Relaxed structures from a DFT study of Mo on Au's site at the coherent twin boundary on (111) in Au (Fm-3m)

They can include metastable forms and reference structures, such as a clean host or a free molecule. Learned potentials proposed many of the starting structures, and made any amorphous part.

A guest at one site (Au167Mo, net moment 3.1 μB), relaxed in r2SCAN:
168
Lattice="8.7494 -5.0515 0 0 10.1029 0 0 0 33.4003" pbc="T T T"
Au 5.834 -3.368 2.355
Au 1.458 -0.842 2.35
Au 4.374 -0.841 2.35
Au 7.29 -0.843 2.35
Au 0 1.684 2.35
Au 2.915 1.683 2.355
Au 5.835 1.684 2.35
Au 1.459 4.208 2.35
Au 4.376 4.211 2.35
Au 7.291 4.209 2.35
Au 0 6.737 2.355
Au 2.915 6.735 2.35
Au 7.303 -4.216 4.749
Au 2.927 -1.69 4.727
Au 5.835 -1.685 4.736
Au 1.447 0.835 4.749
Au 4.373 0.841 4.736
Au 7.291 0.844 4.736
Au 0 3.38 4.727
Au 2.915 3.367 4.736
Au 5.822 3.361 4.727
Au 1.458 5.895 4.736
Au 4.376 5.892 4.736
Au 0 8.433 4.749
Au 4.374 -2.525 7.128
Au 7.304 -2.544 7.128
Mo 0 0 7.128
Au 2.894 -0.002 7.128
Au 5.833 0 7.128
Au 1.445 2.507 7.128
Au 4.375 2.526 7.128
Au 7.301 2.546 7.128
Au 5.855 5.05 7.128
Au 0 5.051 7.128
Au 2.916 5.051 7.128
Au 1.449 7.598 7.128
Au 7.303 -4.216 9.508
Au 2.927 -1.69 9.529
Au 5.835 -1.685 9.521
Au 1.447 0.835 9.508
Au 4.373 0.841 9.521
Au 7.291 0.844 9.521
Au 0 3.38 9.529
Au 2.915 3.367 9.521
Au 5.822 3.361 9.529
Au 1.458 5.895 9.521
Au 4.376 5.892 9.521
Au 0 8.433 9.508
Au 5.834 -3.368 11.901
Au 1.458 -0.842 11.906
Au 4.374 -0.841 11.906
Au 7.29 -0.843 11.906
Au 0 1.684 11.906
Au 2.915 1.683 11.901
Au 5.835 1.684 11.906
Au 1.459 4.208 11.906
Au 4.376 4.211 11.906
Au 7.291 4.209 11.906
Au 0 6.737 11.901
Au 2.915 6.735 11.906
Au 4.373 -2.525 14.29
Au 7.29 -2.526 14.287
Au 0 0 14.287
Au 2.917 0.001 14.287
Au 5.833 0 14.287
Au 1.459 2.526 14.287
Au 4.376 2.527 14.29
Au 7.292 2.525 14.287
Au 0 5.049 14.29
Au 2.916 5.051 14.287
Au 5.832 5.052 14.287
Au 1.458 7.576 14.287
Au 7.291 -4.21 16.668
Au 2.915 -1.683 16.671
Au 5.833 -1.684 16.67
Au 1.458 0.842 16.668
Au 4.375 0.842 16.67
Au 7.291 0.842 16.67
Au 0 3.366 16.671
Au 2.916 3.368 16.67
Au 5.835 3.369 16.671
Au 1.458 5.894 16.67
Au 4.375 5.893 16.67
Au 0 8.419 16.668
Au 5.833 -3.368 19.052
Au 1.457 -0.841 19.054
Au 4.375 -0.843 19.052
Au 7.292 -0.842 19.052
Au 0 1.682 19.054
Au 2.917 1.684 19.052
Au 5.832 1.684 19.052
Au 1.458 4.21 19.052
Au 4.375 4.209 19.052
Au 7.292 4.21 19.054
Au 0 6.735 19.052
Au 2.917 6.736 19.052
Au 4.376 -2.526 21.436
Au 7.291 -2.525 21.434
Au 0 0 21.437
Au 2.917 0 21.434
Au 5.833 0 21.433
Au 1.458 2.526 21.434
Au 4.374 2.525 21.436
Au 7.291 2.525 21.434
Au 0 5.053 21.436
Au 2.916 5.051 21.433
Au 5.832 5.051 21.434
Au 1.459 7.577 21.434
Au 7.291 -4.21 23.828
Au 2.916 -1.684 23.828
Au 5.834 -1.683 23.828
Au 1.458 0.842 23.828
Au 4.375 0.841 23.828
Au 7.29 0.842 23.828
Au 0 3.367 23.828
Au 2.915 3.368 23.828
Au 5.833 3.368 23.828
Au 1.459 5.894 23.828
Au 4.375 5.892 23.828
Au 0 8.419 23.828
Au 4.376 -2.526 26.221
Au 7.291 -2.525 26.223
Au 0 0 26.22
Au 2.917 0 26.223
Au 5.833 0 26.224
Au 1.458 2.526 26.223
Au 4.374 2.525 26.221
Au 7.291 2.525 26.223
Au 0 5.053 26.221
Au 2.916 5.051 26.224
Au 5.832 5.051 26.223
Au 1.459 7.577 26.223
Au 5.833 -3.368 28.605
Au 1.457 -0.841 28.603
Au 4.375 -0.843 28.605
Au 7.292 -0.842 28.605
Au 0 1.682 28.603
Au 2.917 1.684 28.605
Au 5.832 1.684 28.605
Au 1.458 4.21 28.605
Au 4.375 4.209 28.605
Au 7.292 4.21 28.603
Au 0 6.735 28.605
Au 2.917 6.736 28.605
Au 7.291 -4.21 30.988
Au 2.915 -1.683 30.986
Au 5.833 -1.684 30.987
Au 1.458 0.842 30.988
Au 4.375 0.842 30.987
Au 7.291 0.842 30.987
Au 0 3.366 30.986
Au 2.916 3.368 30.987
Au 5.835 3.369 30.986
Au 1.458 5.894 30.987
Au 4.375 5.893 30.987
Au 0 8.419 30.988
Au 4.373 -2.525 33.367
Au 7.29 -2.526 33.37
Au 0 0 33.37
Au 2.917 0.001 33.37
Au 5.833 0 33.37
Au 1.459 2.526 33.37
Au 4.376 2.527 33.367
Au 7.292 2.525 33.37
Au 0 5.049 33.367
Au 2.916 5.051 33.37
Au 5.832 5.052 33.37
Au 1.458 7.576 33.37

A guest at one site (Au167Mo, net moment 3 μB), relaxed in r2SCAN:
168
Lattice="8.7494 -5.0515 0 0 10.1029 0 0 0 33.4003" pbc="T T T"
Au 4.391 -0.852 2.34
Au 1.458 4.229 2.34
Au 7.274 4.2 2.34
Au 1.458 -0.83 2.368
Au 7.297 -0.843 2.354
Au 0.01 1.678 2.368
Au 2.906 1.678 2.368
Au 5.829 1.679 2.354
Au 8.747 1.689 2.354
Au 4.369 4.209 2.354
Au 2.919 6.741 2.354
Au 5.836 6.73 2.354
Au 7.314 -4.209 4.735
Au 2.905 -1.664 4.735
Au 5.833 -1.684 4.735
Mo 1.458 0.842 4.73
Au 4.352 0.842 4.735
Au 7.291 0.842 4.735
Au 0.011 3.348 4.735
Au 2.905 3.348 4.735
Au 5.833 3.368 4.735
Au 1.458 5.893 4.735
Au 4.375 5.893 4.735
Au 0.012 8.439 4.735
Au 7.271 -2.514 7.142
Au 0.015 0.009 7.108
Au 2.901 0.009 7.108
Au 5.827 0.006 7.126
Au 8.747 -0.008 7.126
Au 1.458 2.508 7.108
Au 4.395 2.538 7.142
Au 7.3 2.528 7.126
Au 2.919 5.043 7.126
Au 5.839 5.058 7.126
Au 1.458 7.553 7.142
Au 4.366 7.579 7.126
Au 2.919 -1.682 9.523
Au 5.831 -1.683 9.524
Au 1.458 0.842 9.519
Au 4.375 0.839 9.523
Au 7.291 0.842 9.52
Au 0.003 3.369 9.523
Au 2.914 3.369 9.523
Au 5.835 3.369 9.524
Au 8.747 3.369 9.523
Au 1.458 5.891 9.524
Au 4.375 5.893 9.52
Au 7.291 5.89 9.523
Au 5.83 -3.365 11.905
Au 1.458 -0.842 11.901
Au 4.374 -0.841 11.907
Au 7.288 -0.841 11.905
Au 0 1.684 11.901
Au 2.917 1.684 11.901
Au 5.836 1.686 11.905
Au 1.458 4.208 11.907
Au 4.378 4.211 11.905
Au 7.292 4.21 11.907
Au 0.001 6.732 11.905
Au 2.916 6.732 11.905
Au 7.292 -2.526 14.285
Au 0 0 14.286
Au 2.916 0 14.286
Au 5.832 0.002 14.289
Au 8.748 -0.002 14.289
Au 1.458 2.525 14.286
Au 4.374 2.525 14.285
Au 7.294 2.526 14.289
Au 2.918 5.049 14.289
Au 5.834 5.054 14.289
Au 1.458 7.578 14.285
Au 4.372 7.577 14.289
Au 7.292 -4.209 16.671
Au 2.916 -1.683 16.671
Au 5.833 -1.684 16.667
Au 1.458 0.842 16.668
Au 4.374 0.842 16.671
Au 7.291 0.842 16.671
Au 0 3.367 16.671
Au 2.916 3.367 16.671
Au 5.832 3.367 16.667
Au 1.458 5.894 16.667
Au 4.375 5.893 16.671
Au 0.001 8.42 16.671
Au 5.833 -3.367 19.052
Au 1.458 -0.841 19.054
Au 4.375 -0.842 19.052
Au 7.29 -0.843 19.052
Au 0.001 1.683 19.054
Au 2.915 1.683 19.054
Au 5.833 1.685 19.052
Au 1.458 4.21 19.052
Au 4.375 4.209 19.052
Au 7.29 4.209 19.052
Au 0.001 6.735 19.052
Au 2.915 6.735 19.052
Au 4.374 -2.526 21.435
Au 7.292 -2.526 21.435
Au -0.001 0 21.435
Au 2.917 0 21.435
Au 5.833 0.001 21.435
Au 1.458 2.527 21.435
Au 4.374 2.525 21.435
Au 7.292 2.525 21.435
Au -0.001 5.051 21.435
Au 2.917 5.051 21.435
Au 5.833 5.052 21.435
Au 1.458 7.578 21.435
Au 7.291 -4.21 23.829
Au 2.917 -1.684 23.829
Au 5.833 -1.684 23.827
Au 1.458 0.842 23.826
Au 4.375 0.842 23.829
Au 7.291 0.842 23.831
Au 0 3.368 23.829
Au 2.917 3.368 23.829
Au 5.833 3.367 23.827
Au 1.458 5.894 23.827
Au 4.375 5.893 23.831
Au 0 8.419 23.829
Au 4.375 -2.525 26.222
Au 7.292 -2.526 26.223
Au 0.001 0.001 26.221
Au 2.915 0.001 26.221
Au 5.833 -0.001 26.222
Au 1.458 2.524 26.221
Au 4.374 2.526 26.223
Au 7.29 2.526 26.222
Au 0.001 5.052 26.222
Au 2.915 5.052 26.222
Au 5.833 5.05 26.222
Au 1.458 7.578 26.223
Au 5.833 -3.368 28.604
Au 1.458 -0.841 28.606
Au 4.373 -0.841 28.603
Au 7.292 -0.842 28.604
Au 0 1.684 28.606
Au 2.916 1.684 28.606
Au 5.833 1.683 28.604
Au 1.458 4.207 28.603
Au 4.374 4.209 28.604
Au 7.293 4.211 28.603
Au 0 6.736 28.604
Au 2.917 6.736 28.604
Au 7.291 -4.209 30.989
Au 2.916 -1.684 30.989
Au 5.831 -1.683 30.983
Au 1.458 0.842 30.989
Au 4.375 0.843 30.989
Au 7.291 0.842 30.985
Au -0.001 3.367 30.989
Au 2.917 3.367 30.989
Au 5.834 3.369 30.983
Au 1.458 5.892 30.983
Au 4.375 5.893 30.985
Au 0.001 8.419 30.989
Au 7.292 -2.526 33.373
Au 0 0 33.372
Au 2.916 0 33.372
Au 5.834 0.001 33.366
Au 8.748 0 33.366
Au 1.458 2.526 33.372
Au 4.374 2.525 33.373
Au 7.292 2.524 33.366
Au 2.918 5.052 33.366
Au 5.832 5.053 33.366
Au 1.458 7.578 33.373
Au 4.374 7.576 33.366

A guest at one site (Au167Mo, net moment 2.9 μB), relaxed in r2SCAN:
168
Lattice="8.7494 -5.0515 0 0 10.1029 0 0 0 33.4003" pbc="T T T"
Au 5.833 -3.368 2.352
Au 1.469 -0.822 2.352
Au 4.363 -0.822 2.352
Au 7.291 -0.842 2.352
Au 0.023 1.684 2.352
Mo 2.916 1.684 2.352
Au 5.81 1.684 2.352
Au 1.469 4.19 2.352
Au 4.363 4.19 2.352
Au 7.291 4.21 2.352
Au 0 6.735 2.352
Au 2.916 6.735 2.352
Au 7.295 -4.204 4.732
Au 5.826 -1.683 4.732
Au 8.732 -1.674 4.747
Au 1.469 0.848 4.715
Au 4.364 0.848 4.715
Au 7.288 0.847 4.732
Au 2.916 3.355 4.715
Au 5.851 3.378 4.747
Au 1.455 5.887 4.732
Au 4.378 5.887 4.732
Au 0.007 8.419 4.732
Au 2.916 8.399 4.747
Au 4.375 -2.527 7.132
Au 7.29 -2.526 7.132
Au 0.002 0.001 7.122
Au 2.916 0.001 7.124
Au 5.831 0.001 7.122
Au 1.459 2.525 7.124
Au 4.374 2.525 7.124
Au 7.292 2.526 7.132
Au 2.916 5.049 7.122
Au -0.001 5.052 7.132
Au 5.834 5.052 7.132
Au 1.458 7.576 7.132
Au 2.916 -1.684 9.523
Au 5.835 -1.684 9.523
Au 1.458 0.842 9.518
Au 4.375 0.842 9.518
Au 7.293 0.841 9.523
Au 0 3.368 9.523
Au 2.916 3.368 9.518
Au 5.833 3.368 9.523
Au 8.748 3.367 9.523
Au 1.459 5.895 9.523
Au 4.374 5.895 9.523
Au 7.29 5.892 9.523
Au 5.833 -3.368 11.91
Au 1.458 -0.842 11.901
Au 4.375 -0.842 11.901
Au 7.291 -0.842 11.906
Au 0 1.684 11.901
Au 2.916 1.684 11.902
Au 5.833 1.684 11.901
Au 1.458 4.21 11.901
Au 4.374 4.21 11.901
Au 7.291 4.21 11.906
Au 0 6.735 11.91
Au 2.916 6.735 11.906
Au 4.374 -2.524 14.288
Au 7.293 -2.526 14.288
Au 0.001 0 14.286
Au 2.916 0.001 14.286
Au 5.832 0 14.286
Au 1.459 2.525 14.286
Au 4.374 2.525 14.286
Au 7.289 2.526 14.288
Au 0.001 5.05 14.288
Au 5.832 5.05 14.288
Au 2.916 5.051 14.286
Au 1.459 7.579 14.288
Au 7.291 -4.21 16.669
Au 2.916 -1.684 16.671
Au 5.833 -1.683 16.669
Au 1.459 0.842 16.669
Au 4.374 0.842 16.669
Au 7.291 0.841 16.669
Au 0 3.368 16.671
Au 2.916 3.367 16.669
Au 5.833 3.368 16.671
Au 1.459 5.893 16.669
Au 4.374 5.893 16.669
Au 0 8.419 16.669
Au 5.833 -3.368 19.052
Au 1.458 -0.842 19.053
Au 4.375 -0.842 19.053
Au 7.292 -0.842 19.053
Au 0 1.683 19.053
Au 2.916 1.684 19.052
Au 5.833 1.683 19.053
Au 1.459 4.21 19.053
Au 4.374 4.21 19.053
Au 7.291 4.209 19.053
Au 0 6.735 19.052
Au 2.916 6.736 19.053
Au 4.375 -2.525 21.436
Au 7.291 -2.526 21.436
Au -0.001 0 21.435
Au 2.916 0.001 21.434
Au 5.834 0 21.435
Au 1.459 2.525 21.434
Au 4.374 2.525 21.434
Au 7.291 2.526 21.436
Au 0 5.051 21.436
Au 2.916 5.052 21.435
Au 5.833 5.051 21.436
Au 1.458 7.578 21.436
Au 7.292 -4.211 23.829
Au 2.916 -1.684 23.83
Au 5.834 -1.683 23.829
Au 1.46 0.843 23.828
Au 4.373 0.843 23.828
Au 7.291 0.841 23.829
Au 0 3.368 23.83
Au 2.916 3.366 23.828
Au 5.833 3.368 23.83
Au 1.459 5.894 23.829
Au 4.374 5.894 23.829
Au -0.001 8.42 23.829
Au 4.375 -2.525 26.222
Au 7.292 -2.526 26.222
Au 0.002 0.001 26.222
Au 2.916 0.001 26.225
Au 5.831 0.001 26.222
Au 1.459 2.525 26.225
Au 4.374 2.525 26.225
Au 7.291 2.525 26.222
Au 2.916 5.049 26.222
Au 0.001 5.051 26.222
Au 5.832 5.051 26.222
Au 1.458 7.578 26.222
Au 5.833 -3.368 28.602
Au 1.459 -0.842 28.607
Au 4.374 -0.842 28.607
Au 7.29 -0.841 28.601
Au 0 1.684 28.607
Au 2.916 1.684 28.608
Au 5.833 1.684 28.607
Au 1.458 4.209 28.607
Au 4.375 4.209 28.607
Au 7.292 4.21 28.601
Au 0 6.735 28.602
Au 2.916 6.734 28.601
Au 7.29 -4.209 30.983
Au 2.916 -1.682 30.992
Au 5.833 -1.685 30.983
Au 1.458 0.842 30.991
Au 4.374 0.842 30.991
Au 7.292 0.843 30.983
Au 0.001 3.367 30.992
Au 2.916 3.367 30.991
Au 5.831 3.367 30.992
Au 1.457 5.894 30.983
Au 4.376 5.894 30.983
Au 0 8.418 30.983
Au 4.378 -2.52 33.372
Au 7.295 -2.531 33.372
Au 2.916 0.013 33.388
Au 5.851 -0.01 33.357
Au 1.469 2.519 33.388
Au 4.364 2.519 33.388
Au 7.287 2.52 33.372
Au 8.732 5.041 33.357
Au 0.007 5.051 33.372
Au 2.916 5.072 33.357
Au 5.826 5.051 33.372
Au 1.455 7.583 33.372

A guest at one site (Au167Mo, net moment 2.9 μB), relaxed in r2SCAN:
168
Lattice="8.7494 -5.0515 0 0 10.1029 0 0 0 33.4003" pbc="T T T"
Au 1.447 -0.836 2.333
Au 4.371 -0.836 2.349
Au 7.288 -0.848 2.349
Au 0 1.671 2.333
Au 5.84 1.684 2.349
Au 1.461 4.204 2.349
Au 4.378 4.215 2.349
Au 7.302 4.216 2.333
Au 2.91 6.736 2.349
Au 5.815 -3.357 2.364
Au 2.934 1.694 2.364
Au 0 6.715 2.364
Au 7.291 -4.21 4.73
Au 2.915 -1.683 4.729
Au 5.833 -1.682 4.738
Au 1.458 0.842 4.73
Au 4.376 0.841 4.738
Au 7.29 0.841 4.738
Au 0 3.366 4.729
Au 2.916 3.369 4.738
Au 5.835 3.369 4.729
Au 1.46 5.893 4.738
Au 4.373 5.892 4.738
Au 0 8.419 4.73
Au 4.377 -2.527 7.131
Au 7.293 -2.525 7.125
Au 0 0 7.124
Au 2.916 -0.002 7.125
Au 5.833 0 7.131
Au 1.457 2.526 7.125
Au 4.372 2.524 7.131
Au 7.29 2.527 7.125
Au 5.833 5.05 7.125
Au 0 5.054 7.131
Au 2.916 5.051 7.131
Au 1.46 7.578 7.125
Au 7.292 -4.21 9.518
Au 2.917 -1.684 9.519
Au 5.835 -1.684 9.524
Au 1.458 0.842 9.518
Au 4.374 0.841 9.524
Au 7.291 0.844 9.524
Au 0 3.368 9.519
Au 2.915 3.367 9.524
Au 5.833 3.368 9.519
Au 1.459 5.895 9.524
Au 4.376 5.892 9.524
Au 0 8.42 9.518
Au 5.833 -3.368 11.904
Au 1.458 -0.842 11.903
Au 4.374 -0.843 11.904
Au 7.293 -0.842 11.904
Au 0 1.683 11.903
Au 2.916 1.684 11.904
Au 5.832 1.685 11.904
Au 1.457 4.21 11.904
Au 4.375 4.208 11.904
Au 7.292 4.21 11.903
Au 0 6.736 11.904
Au 2.917 6.737 11.904
Au 4.375 -2.526 14.29
Au 7.291 -2.525 14.286
Au 0 0 14.287
Au 2.917 0 14.286
Au 5.833 0 14.284
Au 1.458 2.526 14.286
Au 4.374 2.525 14.29
Au 7.291 2.526 14.286
Au 0 5.052 14.29
Au 2.916 5.051 14.284
Au 5.833 5.051 14.286
Au 1.458 7.577 14.286
Au 7.291 -4.21 16.669
Au 2.916 -1.683 16.67
Au 5.834 -1.683 16.67
Au 1.458 0.842 16.669
Au 4.375 0.84 16.67
Au 7.29 0.842 16.67
Au 0 3.367 16.67
Au 2.915 3.369 16.67
Au 5.834 3.368 16.67
Au 1.46 5.894 16.67
Au 4.375 5.892 16.67
Au 0 8.419 16.669
Au 5.832 -3.367 19.051
Au 1.457 -0.841 19.053
Au 4.374 -0.843 19.054
Au 7.292 -0.842 19.054
Au 0 1.683 19.053
Au 2.918 1.685 19.051
Au 5.832 1.684 19.054
Au 1.457 4.21 19.054
Au 4.375 4.209 19.054
Au 7.292 4.21 19.053
Au 0 6.734 19.051
Au 2.917 6.736 19.054
Au 4.375 -2.526 21.437
Au 7.291 -2.527 21.434
Au 0 0 21.437
Au 2.916 0.001 21.434
Au 5.833 0 21.435
Au 1.458 2.525 21.434
Au 4.375 2.526 21.437
Au 7.292 2.526 21.434
Au 0 5.051 21.437
Au 2.916 5.051 21.435
Au 5.834 5.052 21.434
Au 1.457 7.578 21.434
Au 7.292 -4.21 23.831
Au 2.915 -1.683 23.829
Au 5.833 -1.684 23.828
Au 1.458 0.842 23.831
Au 4.375 0.842 23.828
Au 7.292 0.842 23.828
Au 0 3.366 23.829
Au 2.917 3.367 23.828
Au 5.835 3.369 23.829
Au 1.458 5.893 23.828
Au 4.375 5.894 23.828
Au 0 8.42 23.831
Au 4.374 -2.525 26.219
Au 7.291 -2.526 26.224
Au 0 0 26.226
Au 2.916 0.001 26.224
Au 5.833 0 26.22
Au 1.459 2.525 26.224
Au 4.376 2.526 26.219
Au 7.292 2.526 26.224
Au 0 5.05 26.219
Au 2.916 5.051 26.22
Au 5.833 5.052 26.224
Au 1.457 7.577 26.224
Au 5.834 -3.368 28.609
Au 1.458 -0.842 28.608
Au 4.376 -0.841 28.601
Au 7.29 -0.841 28.601
Au 0 1.684 28.608
Au 2.915 1.683 28.609
Au 5.833 1.682 28.601
Au 1.46 4.21 28.601
Au 4.374 4.211 28.601
Au 7.291 4.21 28.608
Au 0 6.737 28.609
Au 2.916 6.734 28.601
Au 7.302 -4.216 31.006
Au 2.934 -1.694 30.975
Au 5.84 -1.684 30.99
Au 1.447 0.836 31.006
Au 4.371 0.836 30.99
Au 7.288 0.848 30.99
Au 0 3.388 30.975
Au 2.91 3.367 30.99
Au 5.815 3.357 30.975
Au 1.461 5.9 30.99
Au 4.379 5.888 30.99
Au 0 8.432 31.006
Au 4.375 -2.526 33.37
Au 7.303 -2.545 33.37
Mo 0 0 33.369
Au 2.894 0 33.37
Au 5.833 0 33.369
Au 1.447 2.506 33.37
Au 4.375 2.526 33.37
Au 7.302 2.545 33.37
Au 0 5.051 33.37
Au 2.916 5.051 33.369
Au 5.856 5.051 33.37
Au 1.447 7.597 33.37
